Relaxed surfaces of PSi12C13 (I-4)

Miller indices refer to the conventional cell with roughly a = 11.1 Å, c = 4.3 Å. A slab's termination, or an adsorbate's site, needn't be the most stable one. Unless it was free, the lattice is the bulk crystal's, which may come from another functional.

A (210) slab (65 C, 5 P and 60 Si atoms), relaxed in r2SCAN:
130
Lattice="4.3384 0 0 0 24.7662 0 0 0 26.5804" pbc="T T F"
C 3.27 24.684 6.99
C 3.172 21.601 7.172
Si 2.393 23.206 7.263
C 3.212 18.513 7.524
Si 2.368 20.082 7.566
C 1.076 4.62 7.817
Si 0.402 6.278 7.934
C 3.202 15.433 7.9
Si 2.387 17.003 7.937
Si 0.223 3.103 8.172
P 4.309 0.094 8.297
C 1.016 1.499 8.26
C 3.174 12.351 8.286
Si 2.359 13.925 8.329
C 1.027 23.342 8.529
Si 4.302 21.774 8.616
C 3.122 9.252 8.72
Si 2.342 10.839 8.707
Si 2.112 7.737 8.948
C 1.032 20.226 8.858
Si 4.306 18.687 8.985
C 3.286 6.297 9.134
Si 2.208 4.761 9.246
C 1.08 17.165 9.295
Si 4.295 15.62 9.36
C 3.247 3.226 9.487
C 1.015 14.096 9.61
Si 2.182 1.694 9.659
Si 4.28 12.544 9.741
C 3.293 0.185 9.884
C 1.006 11.014 9.997
Si 4.275 9.462 10.144
Si 2.173 23.453 10.064
C 3.252 21.909 10.226
Si 2.141 20.407 10.397
C 1.038 7.991 10.498
C 3.207 18.818 10.591
Si 4.325 6.462 10.684
P 2.156 17.343 10.771
C 1.101 4.953 10.852
Si 0.02 3.428 11.023
C 3.197 15.861 10.954
Si 2.118 14.281 11.141
C 1.108 1.905 11.247
C 3.207 12.762 11.337
Si 0.017 0.391 11.409
Si 2.119 11.228 11.53
C 1.089 23.628 11.597
C 3.254 9.717 11.808
Si 4.323 22.11 11.752
C 1.066 20.572 11.926
Si 2.129 8.195 11.976
Si 4.323 19.056 12.109
C 3.205 6.672 12.203
C 1.109 17.517 12.249
Si 2.144 5.137 12.375
Si 4.314 15.996 12.485
C 3.26 3.618 12.567
Si 2.188 2.095 12.744
C 1.043 14.466 12.663
C 3.263 0.578 12.945
Si 4.271 12.951 12.858
C 1.003 11.377 13.07
Si 2.167 23.815 13.121
P 4.284 9.906 13.29
C 3.25 22.29 13.29
C 1.003 8.436 13.51
Si 2.167 20.764 13.46
C 3.263 19.235 13.636
Si 4.271 6.862 13.722
Si 2.188 17.717 13.836
C 1.043 5.347 13.918
C 3.26 16.195 14.013
Si 4.314 3.817 14.095
Si 2.144 14.676 14.205
C 1.109 2.296 14.331
C 3.205 13.141 14.377
Si 4.323 0.757 14.471
Si 2.129 11.618 14.604
C 1.066 24.007 14.655
C 3.254 10.096 14.773
Si 4.323 22.469 14.828
C 1.089 20.951 14.983
Si 2.119 8.585 15.05
C 3.207 7.051 15.243
Si 0.017 19.422 15.172
C 1.108 17.908 15.334
Si 2.118 5.532 15.439
C 3.197 3.952 15.626
Si 0.02 16.385 15.557
C 1.101 14.86 15.728
P 2.156 2.47 15.809
Si 4.325 13.351 15.896
C 3.207 0.995 15.989
C 1.038 11.822 16.083
Si 2.141 24.172 16.183
Si 4.275 10.351 16.437
C 3.252 22.67 16.354
Si 2.173 21.126 16.516
C 1.006 8.799 16.584
C 3.293 19.627 16.696
Si 4.28 7.269 16.839
Si 2.182 18.118 16.921
C 1.015 5.717 16.97
C 3.247 16.587 17.094
Si 4.295 4.193 17.221
C 1.08 2.648 17.285
Si 2.208 15.052 17.335
C 3.286 13.516 17.446
Si 4.306 1.126 17.596
Si 2.112 12.076 17.633
C 1.032 24.353 17.722
Si 2.342 8.974 17.873
C 3.122 10.561 17.86
Si 4.302 22.805 17.964
C 1.027 21.237 18.051
Si 2.359 5.888 18.251
C 3.174 7.462 18.294
C 1.016 18.314 18.32
P 4.309 19.719 18.284
Si 0.223 16.71 18.409
Si 2.387 2.81 18.644
Si 0.402 13.535 18.647
C 3.202 4.38 18.68
C 1.076 15.193 18.763
Si 2.368 24.497 19.014
C 3.212 1.3 19.056
Si 2.393 21.373 19.317
C 3.172 22.978 19.409
C 3.27 19.895 19.59

A (211) slab (52 C, 4 P and 48 Si atoms), relaxed in r2SCAN with the first 38 atoms held:
104
Lattice="8.1266 0 0 -1.737 10.0333 0 0 0 26.6915" pbc="T T F"
C -0.586 6.014 11.052
Si 1.744 8.752 11.109
C 2.326 6.977 11.301
Si 4.649 9.723 11.369
Si 1.17 0.668 11.615
C 5.233 7.952 11.565
Si 4.069 1.624 11.849
C -0.002 8.931 11.809
C 2.914 9.893 12.043
P 6.969 2.613 12.117
C 7.533 0.893 12.302
Si 1.754 3.575 12.35
C 2.333 1.807 12.546
Si 4.641 4.557 12.617
C 5.284 2.77 12.785
Si -0.576 5.538 12.866
C -0.032 3.718 13.024
Si 2.332 6.503 13.119
C 2.904 4.714 13.304
Si 5.222 7.493 13.387
C 5.806 5.685 13.619
Si 0.006 8.449 13.628
C 0.586 6.66 13.805
Si 2.908 9.428 13.874
Si 7.545 0.375 14.145
C 3.491 7.65 14.074
C 6.383 8.627 14.316
Si 2.323 1.332 14.373
Si 5.228 2.303 14.633
C 1.168 9.59 14.565
C 5.812 0.532 14.829
Si 0.012 3.282 14.879
C 0.577 1.511 15.072
Si 2.911 4.238 15.113
C 3.493 2.473 15.307
P 5.811 5.227 15.38
C 6.375 3.507 15.566
Si 0.596 6.188 15.613
Si 7.588 2.273 7.185
Si 2.222 3.14 7.313
C 0.621 0.903 7.351
C 2.035 1.361 7.436
C 5.836 2.406 7.497
C 0.518 3.704 7.549
Si -0.032 5.488 7.467
Si 5.255 4.074 7.645
Si 2.817 6.182 7.616
C 3.484 4.331 7.956
Si 5.839 7.175 7.953
C 6.356 5.379 8.272
Si 0.584 8.069 8.269
C 1.178 6.344 8.615
C 4.068 7.295 8.665
P 0.118 0.028 8.847
Si 3.51 8.971 8.888
C -1.156 8.335 9.045
Si 2.849 0.956 9.053
C 1.758 9.254 9.238
Si 5.787 1.937 9.276
C 6.496 0.179 9.462
Si 0.572 2.924 9.547
Si 3.471 3.885 9.83
C 1.133 1.104 9.869
C 4.049 2.086 9.998
Si 6.377 4.886 10.104
C 6.95 3.064 10.346
Si 1.167 5.848 10.355
C 1.73 4.045 10.52
Si 4.056 6.837 10.564
C 4.632 5.044 10.782
Si -1.157 7.799 10.854
C 1.179 4.414 15.769
Si 3.49 7.155 15.912
C 4.135 5.383 16.013
C 6.934 6.324 16.249
Si 6.388 8.132 16.159
Si 1.156 9.085 16.413
C 1.744 7.308 16.568
Si 5.795 0.059 16.668
C 4.645 8.315 16.844
Si 0.59 1.001 16.885
C -0.574 9.25 17.088
Si 3.529 2.054 17.215
C 4.072 0.253 17.341
C 6.94 1.239 17.54
Si 6.358 3.027 17.513
Si 1.14 3.987 17.69
C 1.75 2.207 17.809
Si 4.095 4.9 18.016
C 4.654 3.173 18.059
C -0.575 4.171 18.237
Si 6.963 5.888 18.256
C 2.347 5.113 18.433
Si 1.773 6.819 18.556
C 5.207 6.197 18.704
P 4.621 7.831 18.673
C 0.027 7.049 18.992
Si 2.158 9.574 19.048
Si -0.589 8.729 19.097
Si 7.355 0.682 19.263
C 2.988 8.032 19.253
Si 1.451 1.374 19.42
C 5.737 8.97 19.44
C 0.597 9.958 19.821

A (150) slab (65 C, 5 P and 60 Si atoms), relaxed in r2SCAN with the first 52 atoms held:
130
Lattice="4.3384 0 0 2.1692 28.2378 0 0 0 23.5373" pbc="T T F"
C 3.265 1.092 10.125
C 1.122 3.29 10.088
C 3.216 5.394 10.093
C 1.074 7.604 10.133
C 3.243 9.774 10.13
C 1.095 11.956 10.123
C 3.264 14.11 10.126
C 5.412 16.291 10.119
C 3.244 18.462 10.116
C 5.434 24.974 10.124
C 3.254 27.152 10.124
C 5.386 20.672 10.156
C 3.291 22.776 10.161
Si 0.004 -0.003 11.214
Si 2.192 2.169 11.212
Si 4.339 4.34 11.217
Si 2.146 6.518 11.214
Si 4.315 8.687 11.207
Si 2.17 10.865 11.204
Si 4.361 13.036 11.209
Si 2.173 15.207 11.207
Si 4.335 17.38 11.213
Si 2.168 19.543 11.206
P 4.338 21.721 11.211
Si 2.168 23.9 11.215
Si 4.335 26.063 11.208
C 1.095 1.095 12.295
C 3.264 3.249 12.298
C 1.073 5.431 12.291
C 3.244 7.601 12.288
C 1.047 9.811 12.328
C 3.291 11.915 12.333
C 1.096 14.113 12.296
C 3.254 16.291 12.297
C 5.434 18.469 12.297
C 3.291 20.667 12.26
C 5.386 22.771 12.265
C 3.244 24.981 12.306
C 5.412 27.151 12.302
Si 2.17 0.004 13.376
Si 4.361 2.176 13.381
Si 2.173 4.347 13.38
Si 4.335 6.519 13.385
Si 2.168 8.682 13.378
P 4.338 10.861 13.383
Si 2.168 13.039 13.387
Si 4.335 15.202 13.38
Si 2.173 17.375 13.386
Si 4.361 19.546 13.384
Si 2.17 21.717 13.389
Si 4.315 23.895 13.386
Si 2.146 26.064 13.379
Si 2.037 2.307 6.782
Si 2.304 6.383 6.792
Si 2.293 10.751 6.819
P 2.341 15.029 6.802
Si 2.173 19.536 6.838
Si 4.241 21.816 6.839
Si 2.248 23.819 6.81
Si 4.257 26.137 6.836
Si 2.318 28.089 6.844
Si 4.337 4.347 6.851
Si 4.2 8.827 6.853
Si 4.217 13.181 6.861
Si 4.027 17.65 6.864
C 1.071 1.11 7.936
C 3.271 7.576 7.95
C 1.138 14.135 7.95
C 3.233 16.257 7.924
C 3.187 3.304 8.02
C 1.15 5.39 8.026
C 1.096 9.768 7.954
C 3.271 11.95 7.962
C 5.369 18.469 7.953
C 3.229 20.654 7.981
C 5.431 22.81 7.967
C 3.253 24.963 7.97
C 5.424 27.155 7.953
Si 2.172 0.017 9.019
Si 4.322 2.17 9.011
Si 4.353 6.514 9.019
Si 2.165 8.668 9.014
Si 4.352 10.865 9.02
Si 2.183 13.025 9.024
Si 4.357 15.213 9.013
Si 2.13 17.364 9.004
Si 4.301 19.56 9.023
Si 2.159 21.733 9.026
Si 4.363 23.906 9.021
Si 2.173 26.066 9.025
P 2.167 4.342 9.05
C 1.038 3.241 14.431
C 3.35 9.871 14.444
C 0.987 11.849 14.449
C 3.291 27.184 14.414
C 3.319 5.501 14.474
C 1.036 7.554 14.465
C 3.301 14.174 14.472
C 5.352 16.231 14.476
C 3.313 18.539 14.472
C 5.371 20.579 14.473
C 3.299 22.867 14.471
C 5.351 24.908 14.473
C 3.289 1.049 14.553
P 0.161 0.009 15.618
Si 4.334 4.331 15.632
Si 2.185 6.505 15.626
Si 4.379 8.691 15.618
Si 2.172 10.863 15.624
Si 4.299 13.03 15.621
Si 2.146 15.206 15.625
Si 4.335 17.382 15.629
Si 2.172 19.553 15.637
Si 4.339 21.731 15.633
Si 2.164 23.918 15.638
Si 4.341 26.112 15.614
Si 2.052 2.154 15.669
C 6.047 26.594 16.331
C 2.63 3.853 16.398
C 1.666 4.846 16.431
C 2.699 8.21 16.382
C 1.717 9.198 16.404
C 2.626 12.527 16.408
C 1.634 13.514 16.395
C 2.657 16.885 16.428
C 1.675 17.871 16.428
C 2.659 21.237 16.432
C 6.02 22.227 16.428
C 2.674 25.611 16.413
C 1.143 0.937 16.588

A (231) slab (65 C, 5 P and 60 Si atoms), relaxed in r2SCAN with the first 46 atoms held:
130
Lattice="8.1266 0 0 2.895 13.061 0 0 0 26.1157" pbc="T T F"
C 8.133 5.415 10.92
Si 6.952 9.979 10.947
Si 4.646 2.214 11.148
C 8.738 10.657 11.069
C 6.392 2.918 11.304
Si 5.216 7.496 11.343
C 6.961 8.187 11.477
Si 5.795 12.762 11.521
C 4.635 0.403 11.682
Si 3.482 4.999 11.735
C 5.221 5.694 11.874
Si 4.065 10.277 11.92
Si 1.74 2.505 12.11
C 5.802 10.97 12.055
C 3.475 3.184 12.258
Si 2.326 7.796 12.323
P 0 0 12.501
C 4.057 8.487 12.457
C 1.685 0.673 12.636
Si 8.708 5.301 12.705
C 2.315 5.989 12.84
Si 9.282 10.558 12.893
C 2.9 11.316 13.015
Si 6.956 2.782 13.08
C 8.72 3.476 13.283
Si 7.542 8.068 13.271
C 9.291 8.76 13.427
Si 5.215 0.264 13.454
C 7.001 0.942 13.576
Si 5.804 5.56 13.655
C 7.55 6.264 13.811
Si 6.374 10.842 13.85
Si 4.058 3.047 14.028
C 8.119 11.533 13.984
C 5.793 3.749 14.189
Si 4.64 8.345 14.242
Si 2.328 0.562 14.427
C 6.379 9.04 14.381
C 4.065 1.255 14.562
Si 2.898 5.851 14.617
C 4.633 6.53 14.765
Si 3.484 11.142 14.83
P 1.158 3.346 15.008
C 5.215 11.833 14.965
C 2.843 4.019 15.143
Si 9.866 8.647 15.212
C 3.584 4.28 7.022
Si 1.988 3.589 7.184
P 8.761 6.44 7.311
Si 2.422 8.975 7.317
C 1.753 1.818 7.433
C 3.981 9.934 7.411
Si 8.333 1.012 7.52
C 4.173 11.311 7.55
Si 9.261 11.541 7.493
C 2.224 7.21 7.65
Si 6.994 3.885 7.769
C 3.004 12.236 7.76
C 8.762 4.652 7.956
Si 7.52 9.253 7.96
C 6.961 2.013 8.301
Si 5.252 1.336 8.442
C 9.282 9.857 8.36
C 7.541 7.356 8.486
Si 6.095 11.829 8.538
C 8.009 12.584 8.603
Si 4.081 4.18 8.727
Si 5.904 6.605 8.687
C 5.847 4.817 8.96
Si 4.668 9.404 9.021
Si 2.332 1.639 9.176
C 6.353 10.111 9.216
Si 2.898 6.917 9.317
C 4.069 2.358 9.375
C 4.635 7.608 9.523
Si 3.468 12.173 9.635
Si 1.183 4.461 9.783
C 5.182 12.91 9.775
C 2.925 5.143 9.936
P 9.866 9.689 10.026
Si 7.558 1.958 10.179
C 3.42 10.357 10.183
C 1.167 2.642 10.323
Si 8.112 7.229 10.345
C 9.873 7.945 10.512
Si 8.641 12.482 10.496
C 7.529 0.124 10.742
Si 6.399 4.724 10.773
C 3.481 9.341 15.299
Si 7.586 0.84 15.437
C 1.199 1.619 15.52
Si 8.137 6.123 15.606
C 1.748 6.824 15.74
Si 8.726 11.401 15.81
C 10.458 12.117 15.933
Si 6.399 3.619 15.954
C 8.163 4.291 16.066
Si 6.981 8.895 16.16
C 8.717 9.604 16.309
Si 4.64 1.137 16.394
C 6.374 1.829 16.439
Si 5.184 6.421 16.598
C 6.932 7.089 16.658
Si 5.761 11.685 16.837
C 7.5 12.391 16.9
Si 3.443 3.942 16.985
C 5.189 4.595 17.007
Si 4.023 9.144 17.169
C 5.766 9.835 17.298
Si 1.784 1.424 17.515
C 3.546 2.16 17.534
P 2.346 6.675 17.575
C 3.954 7.358 17.563
C 4.626 12.704 17.801
Si 2.96 11.998 17.904
C 2.288 4.961 17.952
Si 8.745 4.208 18.083
C 2.866 10.186 18.119
Si 7.03 1.679 18.24
Si 9.367 9.399 18.263
C 0.545 2.424 18.392
Si 7.571 6.991 18.464
C 9.3 7.582 18.488
Si 8.29 12.049 18.551
Si 5.901 4.178 18.692
C 9.766 12.998 18.747
Si 6.703 9.308 18.835
C 7.373 5.181 18.883
C 8.072 10.373 19.144
Si 4.329 2.302 19.293

A (120) slab (65 C, 5 P and 60 Si atoms), relaxed in r2SCAN with the first 58 atoms held:
130
Lattice="4.3384 0 0 0 24.7662 0 0 0 27.7671" pbc="T T F"
Si 4.337 5.327 11.196
C 1.096 17.712 11.2
C 3.216 8.72 11.368
Si 2.173 21.145 11.392
Si 4.315 12.19 11.576
C 1.095 24.567 11.583
Si 2.166 3.242 11.771
C 3.291 15.601 11.813
C 1.122 6.689 11.917
Si 4.335 19.047 11.959
C 3.264 22.488 12.147
Si 2.146 10.099 12.154
Si 0.004 1.145 12.338
C 1.047 13.569 12.362
C 3.265 4.578 12.531
Si 2.168 16.962 12.534
Si 0.001 7.999 12.73
C 1.073 20.386 12.728
C 3.244 11.427 12.905
Si 2.192 23.817 12.911
C 1.085 2.477 13.103
P 0 14.86 13.103
Si 2.192 5.903 13.296
C 3.244 18.293 13.302
C 1.073 9.334 13.479
Si 0.001 21.721 13.477
C 3.265 0.375 13.676
Si 2.168 12.757 13.672
C 1.047 16.15 13.845
Si 0.004 3.809 13.869
C 3.264 7.231 14.06
Si 2.146 19.62 14.053
Si 4.335 10.672 14.248
C 1.122 23.031 14.29
Si 2.166 1.711 14.435
C 3.291 14.118 14.394
C 1.095 5.152 14.624
Si 4.315 17.529 14.631
Si 2.173 8.575 14.814
C 3.216 20.999 14.839
C 1.096 12.008 15.007
Si 4.337 24.392 15.011
C 3.243 3.049 15.205
Si 2.17 15.429 15.206
Si 0.023 6.48 15.387
C 1.074 18.857 15.381
C 3.254 9.906 15.58
P 2.169 22.29 15.58
C 1.074 0.956 15.779
Si 0.023 13.332 15.773
Si 2.17 4.384 15.954
C 3.243 16.763 15.955
Si 4.337 20.187 16.149
C 1.096 7.805 16.153
Si 2.173 11.238 16.346
C 3.216 23.58 16.321
Si 4.315 2.284 16.529
C 1.095 14.661 16.536
C 2.689 0.236 7.301
Si 2.582 19.684 7.378
C 1.63 24.02 7.532
Si 2.232 1.934 7.791
Si 0.033 17.784 7.772
C 2.541 14.001 7.954
C 3.251 21.226 7.958
C 1.582 13.015 8.196
P 0.008 24.715 8.169
C 3.138 3.4 8.299
Si 1.945 15.822 8.324
C 1.119 19.17 8.49
Si 2.273 22.625 8.627
Si 4.244 13.712 8.841
C 0.884 1.343 8.919
C 2.616 9.733 9.064
C 3.196 17.063 9.107
Si 2.339 4.674 9.249
Si 0.066 20.578 9.212
C 1.635 8.785 9.381
Si 2.108 11.585 9.394
C 3.37 23.932 9.514
Si 4.232 2.716 9.626
C 0.94 15.082 9.722
C 3.205 6.119 9.91
Si 2.189 18.461 9.86
Si 4.296 9.487 9.978
C 1.14 21.909 10.016
Si 2.177 0.539 10.209
C 3.263 12.872 10.246
C 1.036 4.006 10.406
Si 4.296 16.406 10.449
P 2.255 7.424 10.566
C 3.29 19.8 10.624
C 0.989 10.909 10.794
Si 0.07 23.203 10.824
Si 2.141 14.262 10.941
C 3.223 1.899 11.011
C 3.34 5.743 16.712
Si 2.179 18.101 16.746
C 1.113 21.567 16.853
Si 0.046 9.122 16.976
C 3.252 12.589 17.067
Si 2.149 0.21 17.152
C 0.952 3.614 17.252
Si 4.308 15.942 17.382
C 3.289 19.451 17.479
Si 2.247 7.077 17.571
C 1.121 10.501 17.711
Si 0.001 22.91 17.711
C 3.23 1.574 17.871
Si 2.174 13.901 17.879
P 4.298 4.936 18.045
C 1.069 17.323 18.079
Si 2.216 20.81 18.233
C 3.25 8.45 18.252
Si 0.068 11.898 18.443
C 1.066 24.239 18.454
Si 1.969 2.791 18.644
C 1.634 5.631 18.697
C 3.172 15.214 18.654
Si 2.611 10.026 18.768
C 2.584 4.621 18.94
Si 0.06 18.673 18.887
C 3.241 22.157 18.974
Si 2.405 16.713 19.233
Si 0.078 0.932 19.275
C 1.123 20.064 19.566
Si 2.133 23.474 19.894
C 3.25 17.996 20.142
Si 4.336 21.394 20.352
Si 2.6 19.586 20.627
